Relaxed structures: amorphous SiO2/HfO2 with an oxide layer of 75% Nb and 25% Ra

Each slab has the added oxide between SiO2 below and HfO2 above. Learned potentials melted, quenched and relaxed it. DFT then relaxed only its middle, for up to 12 steps.

A slab (Hf24Nb6O113Ra2Si24), relaxed in r2SCAN:
169
Lattice="10.5 0 0 0 10.5 0 0 0 30" pbc="T T F"
O 8.274 3.358 5.233
O 6.327 1.685 5.314
O 5.627 4.313 5.549
O 10.084 5.055 5.642
O 4.597 10.316 5.674
O 1.891 0.118 5.773
Si 6.782 3.162 5.805
O 0.167 2.249 5.948
Si 9.652 3.538 6.089
O 1.067 7.062 6.095
O 9.02 7.674 6.115
O 9.786 10.264 6.074
Si 5.993 0.391 6.242
O 7.184 9.766 6.177
O 3.271 8.268 6.314
O 3.303 5.57 6.39
Si 3.222 9.884 6.395
Si 0.534 0.724 6.477
Si 10.114 6.482 6.453
Si 8.67 9.215 6.605
Si 4.653 4.762 6.814
Si 2.508 6.942 6.807
O 6.888 3.154 7.433
O 4.352 3.371 7.651
O 9.363 3.619 7.672
O 5.704 0.952 7.766
O 5.41 5.811 7.78
O 3.261 10.345 7.947
O 9.987 6.098 8.045
O 0.81 0.624 8.106
Si 5.638 2.513 8.239
O 8.748 9.251 8.227
O 2.224 7.022 8.399
Si 9.175 4.836 8.711
O 6.569 7.898 8.725
Si 2.168 0.381 8.996
O 7.698 5.417 8.975
Si 6.348 6.304 8.98
Si 7.734 8.804 9.433
O 5.782 2.531 9.791
Si 1.902 7.869 9.802
O 1.927 9.49 9.815
O 2.653 1.535 9.95
O 9.863 4.282 10.068
O 0.427 7.582 10.412
O 7.387 10.104 10.383
O 5.719 6.24 10.46
O 8.398 7.745 10.477
O 2.944 7.348 10.925
O 9.292 1.999 11.361
Si 5.575 2.7 11.355
Si 10.193 3.383 11.367
Si 9.709 7.979 11.388
Si 2.569 2.031 11.493
O 1.246 2.955 11.502
O 4.006 2.744 11.724
O 6.273 4.078 11.758
Nb 8.288 0.5 11.892
Si 5.66 5.556 11.914
O 9.556 9.553 11.89
O 6.437 1.58 12.137
O 4.095 5.466 12.309
Si 2.879 6.516 12.307
O 1.493 5.704 12.411
O 2.514 0.814 12.575
O 9.798 4.298 12.641
O 9.729 6.997 12.675
Si 0.045 5.664 13.117
O 6.422 6.207 13.175
O 3.027 7.481 13.601
O 8.037 0.653 13.718
Si 3.092 1.142 14.079
O 4.709 0.851 14.21
Hf 6.393 1.862 14.366
O 2.721 2.656 14.447
O 6.181 3.824 14.605
O 0.203 5.584 14.718
Nb 6.059 5.759 15.041
Si 3.69 7.341 15.077
O 5.277 7.729 15.118
O 2.379 0.428 15.392
O 3.962 5.77 15.519
O 7.601 6.215 15.88
O 0.299 2.877 16.143
O 2.806 8.184 16.122
O 6.881 1.555 16.268
Nb 2.377 2.15 16.443
Nb 0.478 4.724 16.37
O 2.41 4.041 16.554
O 4.204 2.091 16.804
O 5.83 5.022 17.037
Ra 4.884 9.829 16.971
Ra 9.521 0.591 17.216
O 9.437 5.133 17.287
O 1.626 6.077 17.264
O 0.059 8.513 17.381
Hf 3.652 5.257 17.643
Hf 5.976 2.777 17.717
Nb 1.676 7.964 17.802
Nb 7.606 5.723 17.895
O 1.716 1.784 18.212
O 7.7 7.506 18.315
O 4.041 7.088 18.37
O 7.565 3.828 18.559
O 2.343 9.534 18.641
O 4.549 3.853 18.795
O 5.733 1.507 19.113
O 2.074 4.401 19.23
O 5.442 9.348 19.448
O 8.752 9.706 19.38
O 9.08 2.027 19.631
O 6.194 5.842 19.648
O 1.51 7.234 19.729
O 8.971 5.79 19.765
Hf 5.075 7.516 20.112
Hf 8.713 7.818 20.119
Hf 1.914 2.276 20.166
Hf 8.789 3.851 20.349
O 3.221 0.739 20.605
Hf 5.209 4.352 20.636
Hf 1.855 9.529 20.596
Hf 5.3 0.331 20.695
O 0.64 0.732 20.671
Hf 8.999 0.443 20.845
Hf 1.909 5.524 20.75
O 3.853 5.926 20.898
O 0.296 3.586 21.064
O 7.048 8.036 21.122
O 10.414 8.633 21.146
O 3.498 3.287 21.187
O 7.003 3.518 21.182
O 3.593 8.575 21.18
O 7.113 0.73 21.31
O 1.829 4.607 22.774
O 5.33 4.611 22.776
O 8.822 4.612 22.776
O 1.829 9.856 22.77
O 5.33 9.86 22.771
O 8.82 9.86 22.771
O 1.832 2.081 22.965
O 5.334 2.083 22.971
O 8.832 2.084 22.969
O 1.831 7.33 22.967
O 5.332 7.332 22.971
O 8.83 7.333 22.969
Hf 0.082 3.196 23.257
Hf 3.582 3.196 23.256
Hf 7.082 3.201 23.26
Hf 0.082 8.444 23.253
Hf 3.583 8.445 23.254
Hf 7.081 8.45 23.257
Hf 1.832 0.609 24.352
Hf 5.333 0.61 24.356
Hf 8.831 0.611 24.355
Hf 1.832 5.859 24.357
Hf 5.333 5.861 24.361
Hf 8.83 5.862 24.36
O 0.08 4.566 24.728
O 3.582 4.565 24.73
O 7.079 4.567 24.738
O 0.079 9.815 24.722
O 3.581 9.815 24.725
O 7.08 9.816 24.733
O 0.083 1.756 24.782
O 3.581 1.756 24.782
O 7.083 1.758 24.783
O 0.082 7.008 24.782
O 3.581 7.008 24.784
O 7.083 7.009 24.785

A slab (Hf24Nb6O113Ra2Si24), relaxed in r2SCAN:
169
Lattice="10.5 0 0 0 10.5 0 0 0 30" pbc="T T F"
O 10.432 10.447 5.123
O 2.629 0.649 5.223
O 0.204 5.222 5.221
O 7.85 9.579 5.246
O 2.8 4.302 5.34
O 0.784 2.546 5.401
O 8.093 5.905 5.412
O 5.471 4.987 5.452
O 6.049 7.687 5.605
O 9.876 7.841 5.574
O 5.212 10.276 5.62
Si 1.084 0.961 5.704
Si 1.238 4.073 5.802
Si 9.383 9.387 5.816
O 4.524 2.376 5.936
Si 6.55 6.152 5.919
Si 9.622 6.257 5.921
Si 4.257 4.004 6.035
Si 6.425 9.243 6.004
Si 4.026 0.804 6.092
O 1.032 0.646 7.292
O 1.184 4.244 7.414
O 9.28 9.691 7.421
O 6.723 6.075 7.513
O 9.85 6.064 7.54
O 3.598 0.367 7.625
O 4.113 4.438 7.593
O 6.734 9.429 7.606
Si 2.177 0.593 8.414
Si 0.467 5.274 8.434
Si 8.024 10.09 8.369
O 7.815 1.216 8.46
O 5.628 2.714 8.739
Si 4.666 3.98 9.047
O 1.619 6.128 9.137
Si 6.592 6.231 9.126
O 2.113 1.919 9.309
Si 6.964 2.163 9.463
O 10.181 4.435 9.534
O 5.839 7.635 9.476
O 1.849 9.899 9.477
O 5.59 5.113 9.69
O 8.134 9.464 9.83
O 7.993 5.914 9.976
O 7.922 3.309 10.094
O 3.575 3.717 10.219
Si 8.845 4.577 10.409
Si 1.992 6.603 10.636
O 6.393 1.335 10.684
Si 2.644 2.486 10.725
O 3.554 6.923 10.671
Si 4.841 7.901 10.745
O 1.062 7.871 10.924
Si 1.226 9.463 10.911
O 4.296 9.392 11.001
O 10.25 10.025 11.194
Si 8.714 9.572 11.332
O 3.458 1.418 11.599
O 1.367 2.993 11.604
O 1.573 5.554 11.79
O 9.576 4.487 11.933
O 5.739 7.459 11.993
O 8.397 8.126 12.015
O 2.109 9.883 12.216
Si 3.863 10.435 12.229
O 8.042 0.188 12.257
Si 6.718 1.143 12.251
Si 0.717 4.299 12.295
O 5.424 0.315 12.745
Si 7.076 7.662 12.835
O 6.923 2.365 13.22
O 7.229 6.355 13.75
O 0.872 4.173 13.938
O 3.615 10.091 13.907
O 6.765 8.765 14.027
Ra 8.237 4.07 14.52
Nb 1.889 9.655 14.583
O 0.932 8.067 14.663
O 0.593 0.493 14.799
O 5.347 3.837 15.277
O 4.991 6.857 15.337
Ra 5.516 0.916 15.399
Nb 6.808 7.557 15.507
O 8.291 1.304 15.612
O 8.658 7.151 15.636
Nb 1.324 4.116 15.858
Nb 9.868 0.931 16.263
O 0.003 2.795 16.268
Nb 4.858 5.199 16.261
O 2.833 5.486 16.317
O 2.519 9.574 16.316
O 2.656 2.795 16.385
O 0.249 5.57 16.366
Hf 10.39 7.576 16.355
O 6.814 9.087 16.634
O 9.671 9.546 16.836
O 6.699 5.834 16.851
O 3.984 0.679 18.135
O 4.226 4.468 18.074
O 1.277 7.678 18.094
O 1.389 0.705 18.207
O 9.264 1.105 18.234
O 9.184 7.414 18.166
O 3.84 7.683 18.175
O 1.51 4.152 18.319
Hf 7.913 9.381 18.334
O 6.8 0.862 18.371
Hf 2.7 2.329 18.355
O 9.094 4.032 18.442
Hf 2.741 9.47 18.384
O 6.709 3.855 18.466
Hf 2.697 5.959 18.461
Hf 7.878 5.807 18.647
O 6.84 7.678 18.774
Nb 7.918 2.438 19.047
Hf 0.006 7.649 19.745
Hf 0.103 0.658 19.798
Hf 5.313 0.729 19.833
Hf 0.079 4.174 19.824
Hf 5.159 7.701 19.792
O 9.421 9.437 19.799
O 4.127 2.491 19.899
Hf 5.274 4.183 19.904
O 4.167 9.484 19.945
O 4.105 5.939 20.013
O 9.412 5.911 20.134
O 1.42 5.98 20.141
O 1.441 2.365 20.195
O 1.449 9.405 20.166
O 9.389 2.378 20.326
O 6.747 5.715 20.323
O 6.714 9.659 20.259
O 6.69 2.347 20.47
O 5.499 7.69 21.793
O 0.258 0.564 21.936
O 0.327 4.197 21.904
O 5.45 4.332 21.936
O 0.236 7.662 21.924
O 2.757 7.691 21.994
O 2.775 0.573 22.139
O 5.569 0.725 22.051
O 2.835 4.229 22.053
Hf 1.935 2.436 22.28
O 8.03 3.929 22.343
Hf 1.728 5.891 22.299
Hf 6.761 9.385 22.287
Hf 1.646 9.387 22.363
Hf 6.971 5.755 22.47
O 8.006 7.781 22.514
O 8.08 0.297 22.939
Hf 6.882 2.234 23.429
Hf 4.245 7.663 23.408
Hf 9.609 4.115 23.527
Hf 4.364 4.364 23.562
Hf 9.667 7.456 23.564
Hf 4.297 0.477 23.66
Hf 9.842 0.777 23.66
O 3.521 2.441 23.731
O 0.605 2.44 23.806
O 5.593 6.193 23.844
O 0.414 5.867 23.868
O 3.101 5.981 23.897
O 5.54 9.2 23.856
O 8.474 5.807 23.987
O 2.99 9.324 23.97
O 0.013 9.352 24.012
O 6.053 3.72 24.348
O 8.692 2.387 24.369
O 5.822 1.167 24.668

A slab (Hf24Nb6O113Ra2Si24), relaxed in r2SCAN:
169
Lattice="10.5 0 0 0 10.5 0 0 0 30" pbc="T T F"
O 8.019 7.15 5.339
O 6.321 9.27 5.445
O 5.318 6.712 5.591
O 4.869 4.063 5.732
O 8.17 0.663 5.795
Si 6.573 7.713 5.917
O 5.598 1.404 5.966
O 0.346 6.641 5.987
O 3.066 2.214 6.144
Si 6.651 0.181 6.231
O 2.818 5.676 6.238
Si 4.449 5.534 6.332
O 0.367 1.914 6.383
Si 9.285 6.987 6.378
Si 4.62 2.615 6.464
O 8.524 3.012 6.564
Si 9.27 1.555 6.66
O 1.88 10.378 6.71
Si 1.857 1.486 6.942
Si 1.638 6.504 6.988
O 9.398 8.479 7.03
O 8.886 5.684 7.26
O 2.342 7.92 7.308
O 6.735 7.722 7.537
Si 8.494 4.187 7.676
O 6.513 10.289 7.83
O 4.791 5.529 7.927
Si 1.972 9.331 7.943
O 9.37 0.597 7.983
O 4.869 2.918 8.066
Si 9.541 9.507 8.286
O 7.057 4.287 8.377
O 2.27 1.735 8.53
O 1.124 5.967 8.455
Si 6.81 8.898 8.647
O 9.59 3.572 8.704
Si 5.484 4.293 8.721
O 0.569 9.319 8.779
O 3.149 9.835 8.935
O 8.332 9.031 9.269
Si 2.628 0.652 9.716
O 5.753 8.695 9.814
Si 1.17 6.194 10.083
Si 9.883 3.869 10.31
O 5.366 4.663 10.276
O 10.314 5.428 10.537
O 3.848 1.09 10.639
O 1.405 0.1 10.661
O 2.429 5.351 10.667
O 1.266 7.721 10.697
O 0.552 2.901 10.945
O 8.605 3.668 11.267
O 6.553 2.048 11.376
Si 5.67 8.256 11.358
O 6.378 6.811 11.512
Si 1.21 9.185 11.476
Si 5.609 5.409 11.698
O 4.126 8.013 11.743
O 8.581 0.507 11.923
O 3.869 3.314 11.86
Si 2.987 4.664 12.024
Si 3.781 1.722 12.113
Si 7.38 3.208 12.197
O 10.329 9.269 12.326
O 6.351 9.373 12.285
Si 1.063 2.723 12.498
O 4.201 5.62 12.517
O 6.55 4.51 12.629
O 2.331 9.357 12.639
Nb 6.937 0.659 12.671
O 2.262 1.64 12.731
O 1.694 4.187 12.919
O 4.855 1.089 13.118
Si 3.273 8.145 13.114
O 10.379 2.108 13.415
Nb 9.87 0.206 13.5
O 7.557 2.389 13.591
O 2.171 7.073 13.722
O 4.294 8.434 14.332
O 8.216 0.002 14.458
O 0.618 10.296 14.786
O 4.001 5.074 15.345
Ra 4.492 2.346 15.467
Nb 1.479 6.856 15.519
O 1.073 5.183 15.703
O 5.971 10.187 15.922
O 10.397 7.682 16.148
Nb 4.572 9.022 16.122
O 3.111 10.179 16.149
O 7.072 2.047 16.53
Nb 7.84 0.347 16.576
O 9.65 0.768 16.618
O 2.068 2.221 16.647
Ra 9.653 3.604 16.602
Hf 1.266 0.412 16.67
O 2.939 7.377 16.69
O 5.671 7.373 16.673
Nb 4.685 5.569 16.885
O 6.016 4.336 17.226
O 7.945 9.107 17.617
O 3.567 4.493 18.137
Hf 9.754 7.985 18.083
O 1.099 9.27 18.077
O 4.5 9.209 18.232
O 7.687 0.969 18.506
O 4.507 1.735 18.518
O 8.099 6.728 18.538
O 1.032 1.22 18.592
Hf 6.509 2.67 18.631
O 0.889 6.792 18.621
O 0.759 3.902 18.741
Hf 6.292 7.853 18.706
Hf 2.434 2.73 18.764
O 4.496 6.723 18.752
Hf 2.693 7.91 18.796
O 8.227 3.73 18.904
O 9.665 9.152 19.797
Hf 4.5 0.196 19.917
O 5.981 4.085 20.031
Hf 7.857 5.298 20.039
O 6.31 9.337 20.022
Hf 0.897 10.438 20.042
Hf 4.313 5.157 20.1
Hf 1.019 5.313 20.052
O 2.745 9.359 20.144
Hf 8.078 10.447 20.136
O 2.701 4.007 20.433
O 2.735 1.334 20.463
O 6.226 1.354 20.503
O 2.665 6.612 20.478
O 6.281 6.616 20.467
O 9.709 1.117 20.598
O 9.687 6.054 20.564
O 0.949 0.11 22.175
O 4.458 0.111 22.176
O 7.953 0.112 22.176
O 0.953 5.359 22.18
O 4.449 5.36 22.183
O 7.958 5.363 22.183
O 0.957 2.638 22.364
O 4.452 2.639 22.369
O 7.954 2.638 22.369
O 0.954 7.884 22.373
O 4.453 7.886 22.371
O 7.952 7.887 22.371
Hf 2.703 1.521 22.654
Hf 6.203 1.521 22.657
Hf 9.705 1.519 22.656
Hf 2.703 6.768 22.666
Hf 6.202 6.771 22.663
Hf 9.703 6.768 22.666
Hf 0.956 4.103 23.762
Hf 4.452 4.104 23.764
Hf 7.956 4.104 23.762
Hf 0.953 9.354 23.76
Hf 4.454 9.355 23.76
Hf 7.953 9.358 23.761
O 2.701 0.145 24.122
O 9.702 0.148 24.131
O 6.205 0.15 24.132
O 2.699 5.394 24.139
O 6.204 5.397 24.134
O 9.708 5.396 24.14
O 2.703 2.951 24.189
O 6.203 2.957 24.185
O 9.707 2.954 24.182
O 2.705 8.204 24.192
O 6.202 8.207 24.189
O 9.701 8.207 24.188

A slab (Hf24Nb6O113Ra2Si24), relaxed in r2SCAN:
169
Lattice="10.5 0 0 0 10.5 0 0 0 30" pbc="T T F"
O 5.676 0.878 5.169
O 5.989 3.707 5.301
O 4.788 8.552 5.385
O 7.83 5.786 5.576
O 5.156 6.067 5.931
O -0.001 6.681 6.024
Si 5.198 10.013 5.988
Si 5.959 2.256 6.051
Si 6.423 5.077 6.077
O 2.629 6.923 6.063
Si 4.192 7.309 6.291
O 2.158 2.069 6.445
O 1.403 4.589 6.44
Si 8.938 6.659 6.431
O 8.448 8.192 6.424
O 8.978 0.225 6.659
O 7.445 2.252 6.674
O 3.774 10.405 6.657
Si 1.363 6.176 6.764
O 10.113 2.678 6.967
O 6.44 9.789 7.009
Si 1.163 3.161 7.127
Si 3.377 1.341 7.241
O 4.737 2.256 7.151
Si 8.029 9.513 7.217
Si 8.837 1.728 7.271
O 6.666 4.734 7.671
O 8.926 6.031 7.942
O 4.245 7.67 7.888
O 1.363 6.406 8.391
O 6.693 7.176 8.512
Si 7.486 5.762 8.625
O 2.813 1.052 8.738
O 1.645 3.34 8.682
O 8.263 9.516 8.827
O 8.643 1.626 8.879
Si 5.213 7.354 9.129
Si 2.465 2.368 9.68
O 4.769 5.874 9.696
Si 8.681 0.283 9.772
O 7.857 4.981 9.982
Si 1.266 6.322 9.991
O 3.775 3.264 10.055
O 5.221 8.449 10.331
O 10.185 10.421 10.267
O 10.301 5.849 10.457
O 1.56 7.845 10.508
Si 3.904 4.815 10.578
O 2.38 5.365 10.664
O 7.666 0.615 10.979
O 1.575 1.942 10.96
Si 9.151 4.833 10.962
O 9.867 3.384 11.136
Nb 0.599 9.182 11.416
Si 5.547 8.879 11.882
Si 0.403 2.458 11.989
O 4.6 4.725 12.022
O 9.638 8.158 12
O 5.466 0.002 12.119
Si 6.656 1.121 12.148
O 6.03 2.609 12.057
O 7.082 8.474 12.246
O 8.439 5.173 12.37
O 10.017 1.224 12.595
O 1.562 9.825 12.718
O 4.563 8.143 12.905
Si 5.256 3.656 13.042
Si 8.445 8.394 13.079
O 1.151 3.119 13.251
O 7.511 1.231 13.526
O 0.177 5.781 13.478
Si 9.127 5.665 13.74
O 2.932 6.044 13.749
Si 9.04 0.791 13.835
O 8.922 9.674 13.902
O 4.208 2.892 14.046
O 8.414 7.124 14.091
O 5.956 4.505 14.263
Hf 1.621 4.752 14.346
Nb 4.093 7.296 14.594
O 8.622 4.873 15.045
Ra 2.281 0.857 15.15
O 9.697 1.322 15.18
O 5.909 7.237 15.258
O 3.305 8.607 15.468
Nb 4.662 3.909 15.809
O 2.685 3.646 15.898
Nb 7.244 5.995 15.854
O 0.87 5.381 16.089
O 3.873 5.784 16.182
O 6.171 4.85 16.77
O 4.867 2.485 16.95
Nb 9.382 0.958 17.144
O 8.898 9.767 17.118
O 7.988 6.972 17.18
O 0.837 1.508 17.387
Nb 2.204 5.18 17.379
O 7.955 2.046 17.599
O 2.117 6.852 18.141
Ra 4.741 7.712 18.384
O 3.844 4.537 18.642
O 1.48 4.238 18.806
Hf 4.761 2.725 19.039
Hf 8.337 7.939 18.972
O 6.814 9.236 19.022
O 9.664 1.087 19.176
O 2.599 9.18 19.22
Hf 0.947 2.259 19.286
O 6.478 3.855 19.285
O 10.066 9.029 19.28
O 9.752 3.516 19.39
O 3.076 1.647 19.518
Hf 7.992 2.488 19.64
O 9.833 6.537 19.553
O 6.037 1.337 19.696
Hf 1.097 7.789 19.667
O 7.116 6.63 19.876
Hf 2.982 4.915 20.673
Hf 10.123 4.943 20.736
O 4.484 6.215 20.713
Hf 6.551 10.2 20.739
Hf 2.811 10.388 20.72
Hf 6.255 5.171 20.788
Hf 9.832 10.344 20.825
O 1.038 0.988 20.871
O 1.44 6.223 20.887
O 8.148 1.063 21.11
O 4.587 3.615 21.143
O 4.666 9.511 21.132
O 1.222 3.671 21.23
O 8.164 4.041 21.24
O 8.238 8.951 21.213
O 1.172 9.019 21.312
O 2.929 4.94 22.89
O 6.426 4.944 22.889
O 9.92 4.944 22.89
O 2.928 10.191 22.89
O 6.427 10.194 22.891
O 9.92 10.195 22.892
O 2.932 2.415 23.082
O 6.433 2.417 23.087
O 9.932 2.419 23.087
O 2.933 7.665 23.083
O 6.433 7.668 23.088
O 9.931 7.669 23.087
Hf 1.182 3.531 23.374
Hf 4.682 3.532 23.374
Hf 8.181 3.534 23.377
Hf 1.183 8.781 23.375
Hf 4.683 8.782 23.375
Hf 8.181 8.785 23.379
Hf 2.932 0.945 24.474
Hf 6.432 0.947 24.477
Hf 9.931 0.948 24.476
Hf 2.933 6.194 24.472
Hf 6.432 6.195 24.476
Hf 9.931 6.198 24.475
O 1.179 4.902 24.842
O 4.682 4.901 24.846
O 8.177 4.904 24.849
O 1.179 10.152 24.844
O 4.683 10.152 24.847
O 1.185 2.093 24.9
O 4.68 2.094 24.901
O 8.183 2.097 24.902
O 1.185 7.343 24.9
O 4.681 7.343 24.901
O 8.183 7.346 24.903
O 8.177 10.155 24.851

A slab (Hf24Nb6O113Ra2Si24), relaxed in r2SCAN:
169
Lattice="10.5 0 0 0 10.5 0 0 0 30" pbc="T T F"
O 1.223 1.496 5.384
O 0.797 4.043 5.377
O 8.543 4.627 5.353
O 10.306 6.548 5.375
O 5.775 4.204 5.614
O 3.434 2.932 5.668
O 0.224 9.252 5.713
Si 10.056 5 5.857
Si 1.808 2.898 5.993
Si 1.114 0.074 6.165
Si 7.151 4.893 6.177
O 6.842 6.506 6.209
O 2.092 7.518 6.205
O 2.669 10.062 6.219
Si 0.482 7.724 6.257
O 4.549 8.046 6.515
Si 4.738 3.371 6.571
Si 3.081 8.616 6.853
Si 5.918 7.465 7.146
O 5.706 2.26 7.341
O 0.391 0.531 7.534
O 10.038 4.964 7.489
O 1.788 3.089 7.631
O 7.397 4.171 7.624
O 6.677 8.809 7.628
O 8.363 1.619 7.719
O 4.088 4.281 7.767
O 0.072 7.45 7.833
Si 7.131 2.637 8.108
Si 9.507 0.617 8.341
O 5.611 6.534 8.438
O 2.691 8.867 8.418
O 8.942 9.605 8.446
Si 2.647 4.184 8.503
O 1.87 5.605 8.492
Si 0.286 5.98 8.513
Si 7.537 9.067 8.974
O 4.494 10.201 9.636
O 7.03 2.633 9.718
O 9.914 1.09 9.801
Si 2.977 9.652 9.808
Si 6.158 6.651 9.942
O 7.427 7.673 9.851
O 2.908 3.732 10.009
O 6.995 10.201 9.978
O 10.302 5.889 10.054
O 2.17 0.431 10.437
O 6.467 5.188 10.525
O 10.123 3.415 10.815
Si 5.613 10.36 10.787
O 4.989 7.054 11.001
O 2.909 8.534 10.976
Si 9.832 1.865 11.176
Si 6.951 2.265 11.29
Si 10.452 4.899 11.337
O 5.69 1.286 11.49
Si 2.856 3.981 11.597
O 8.367 1.7 11.832
O 1.498 4.86 11.937
Si 4.196 8.146 11.896
Si 2.044 1.052 11.959
Si 5.863 4.832 12.003
O 9.491 9.186 11.958
O 5.298 9.335 11.984
O 4.233 4.688 12.124
O 0.461 1.35 12.207
O 2.764 2.492 12.215
O 6.576 3.432 12.321
O 9.331 5.274 12.442
O 2.666 0.065 13.072
O 6.626 5.819 13.053
O 3.602 7.863 13.355
Si 8.198 5.771 13.501
Nb 9.628 8.827 13.624
O 0.827 7.662 13.867
O 8.597 7.225 13.99
Nb 2.166 8.991 14.152
O 0.454 10.068 14.366
O 8.197 9.758 14.705
O 8.293 4.782 14.818
O 5.018 3.075 15.347
O 4.101 5.923 15.765
O 2.471 8.899 15.915
O 5.645 0.173 16.096
Ra 1.35 6.283 16.221
Ra 0.408 1.314 16.254
O 7.863 1.531 16.308
Nb 6.032 1.861 16.432
Nb 7.699 9.908 16.459
Nb 4.536 4.473 16.591
Nb 8.415 5.047 16.693
O 9.203 6.615 16.827
O 2.8 3.806 17.043
O 6.689 8.488 17.049
O 9.777 3.865 17.11
O 6.519 4.381 17.106
O 9.461 9.632 17.199
O 5.219 2.317 18.121
O 7.386 0.031 18.611
O 1.159 7.662 18.713
O 0.973 2.438 18.812
O 4.505 4.789 18.791
O 4.419 7.593 18.77
O 1.194 10.216 18.816
O 8.094 2.576 18.945
O 1.036 4.984 18.914
O 8.131 5.113 18.905
O 4.466 10.132 18.884
Hf 6.192 8.816 19.018
Hf 9.978 8.84 19.009
Hf 2.615 3.713 19.071
O 8.121 8.012 19.147
Hf 6.439 3.723 19.19
Hf 2.836 8.872 19.209
Hf 9.822 3.641 19.271
Hf 1.058 1.021 20.339
Hf 7.969 1.012 20.299
O 2.975 2.118 20.273
Hf 4.624 0.927 20.391
Hf 1.085 6.324 20.428
Hf 4.526 6.268 20.352
Hf 8.1 6.464 20.443
O 6.206 2.184 20.563
O 6.219 7.381 20.557
O 9.937 7.431 20.636
O 9.737 10.138 20.602
O 9.816 2.119 20.656
O 2.805 7.449 20.693
O 2.806 4.878 20.808
O 6.276 4.908 20.82
O 6.295 10.102 20.849
O 9.814 4.908 20.875
O 2.784 10.127 20.863
O 1.037 0.772 22.496
O 4.543 0.768 22.491
O 8.048 0.769 22.491
O 1.046 6.024 22.505
O 4.553 6.023 22.496
O 8.047 6.021 22.5
O 1.044 3.498 22.694
O 4.547 3.495 22.681
O 8.046 3.494 22.691
O 1.042 8.743 22.697
O 4.543 8.743 22.69
O 8.046 8.741 22.692
Hf 2.797 4.614 22.98
Hf 6.297 4.612 22.979
Hf 9.794 4.613 22.986
Hf 2.793 9.861 22.979
Hf 6.295 9.857 22.973
Hf 9.793 9.861 22.98
Hf 1.043 2.025 24.08
Hf 4.545 2.026 24.072
Hf 8.044 2.021 24.077
Hf 1.044 7.277 24.09
Hf 4.546 7.274 24.083
Hf 8.044 7.274 24.086
O 2.792 0.733 24.447
O 6.295 0.729 24.442
O 9.79 0.73 24.453
O 2.798 3.174 24.502
O 6.292 3.171 24.503
O 9.792 3.172 24.51
O 2.803 5.982 24.455
O 6.296 5.979 24.456
O 9.794 5.981 24.462
O 2.794 8.425 24.51
O 6.294 8.423 24.506
O 9.792 8.425 24.514
